Relaxed point defects in Zn2MnTa2O8 (C2/c)

Each is one defect in a periodic cell, named by the atoms that it adds and removes. Nearby atoms may have rearranged, and its site needn't be the most stable one. Unless it was free, the lattice is the bulk crystal's, which may come from another functional.

One O vacancy (Mn8O63Ta16Zn16), relaxed in r2SCAN+U:
103
Lattice="9.6508 -2.9556 5.2503 9.6994 2.9556 -5.2352 9.6994 14.778 -5.2352" pbc="T T T"
Ta 17.121 15.717 -9.079
O 17.989 14.127 -8.188
O 15.881 15.383 -7.513
O 20.77 15.409 -7.517
O 15.632 12.674 -7.155
Ta 21.663 13.837 -6.631
Zn 13.995 13.882 -6.625
Zn 15.151 10.906 -6.464
Ta 17.099 13.833 -6.45
O 13.483 9.735 -5.937
O 23.145 12.691 -5.931
O 18.195 12.566 -5.714
O 13.212 6.554 -5.599
O 18.012 9.509 -5.563
O 13.208 12.448 -5.574
O 11.148 5.248 -4.869
O 15.898 8.256 -4.892
O 11.105 11.164 -4.907
O 20.782 14.106 -4.883
O 15.856 14.151 -4.888
O 10.915 8.136 -4.763
O 20.563 11.043 -4.754
O 10.89 14.029 -4.739
O 15.636 10.964 -4.519
O 25.291 13.905 -4.509
Ta 12.011 6.878 -4.065
Zn 13.999 3.807 -4.004
Zn 13.995 9.749 -4
Ta 21.651 9.793 -3.983
Ta 11.976 12.747 -4.016
Zn 23.648 12.702 -3.993
Mn 9.701 3.861 -3.929
Ta 7.405 6.841 -3.87
Mn 19.362 6.81 -3.92
Mn 9.693 9.784 -3.923
Mn 19.375 12.722 -3.915
Zn 15.184 6.81 -3.829
Ta 17.106 9.811 -3.836
Zn 15.091 12.728 -3.765
O 13.472 7.974 -3.305
O 23.135 10.924 -3.324
O 13.427 2.086 -3.235
O 8.515 2.207 -3.107
O 18.18 5.179 -3.101
O 8.503 8.124 -3.132
O 18.216 11.063 -3.1
O 8.342 5.264 -2.957
O 22.834 8.174 -3.014
O 13.19 11.188 -2.965
O 13.264 5.233 -2.858
O 17.981 8.211 -2.949
O 15.874 3.561 -2.268
O 11.059 6.556 -2.311
O 15.87 9.469 -2.272
O 20.77 9.504 -2.263
O 6.245 6.512 -2.25
O 10.929 3.663 -2.101
O 20.545 6.636 -2.111
O 10.872 9.603 -2.124
O 20.569 12.542 -2.122
O 5.944 3.826 -1.923
O 15.623 6.759 -1.891
O 15.713 12.617 -1.918
Zn 4.312 5.046 -1.448
Ta 11.897 5.061 -1.428
Ta 21.652 7.897 -1.399
Zn 13.988 7.968 -1.362
Mn 9.673 2.028 -1.302
Mn 19.335 4.979 -1.298
Mn 9.647 7.98 -1.316
Mn 19.36 10.906 -1.286
Ta 17.068 1.978 -1.216
Zn 5.45 2.068 -1.221
Zn 13.523 2.418 -1.241
Ta 7.434 4.979 -1.242
Zn 15.022 4.978 -1.247
Ta 17.098 7.917 -1.216
Zn 15.092 10.936 -1.219
O 3.778 0.869 -0.701
O 18.22 0.751 -0.48
O 8.517 3.695 -0.499
O 18.192 6.656 -0.474
O 13.151 0.663 -0.368
O 13.176 6.481 -0.357
O 8.274 0.641 -0.34
O 17.973 3.612 -0.337
O 17.96 9.51 -0.325
O 11.083 5.232 0.34
O 15.85 8.238 0.35
O 15.93 2.309 0.381
O 10.831 2.184 0.511
O 5.924 2.081 0.714
O 15.563 5.006 0.682
Zn 13.685 3.84 0.872
Ta 11.937 0.922 1.241
Ta 7.414 0.926 1.415
Zn 15.064 0.906 1.381
Zn 15.113 6.764 1.395
O 13.412 2.098 1.891
O 8.296 -0.639 2.277
O 13.165 -0.626 2.284
O 11.057 0.629 2.984
Ta 11.942 -0.959 3.852
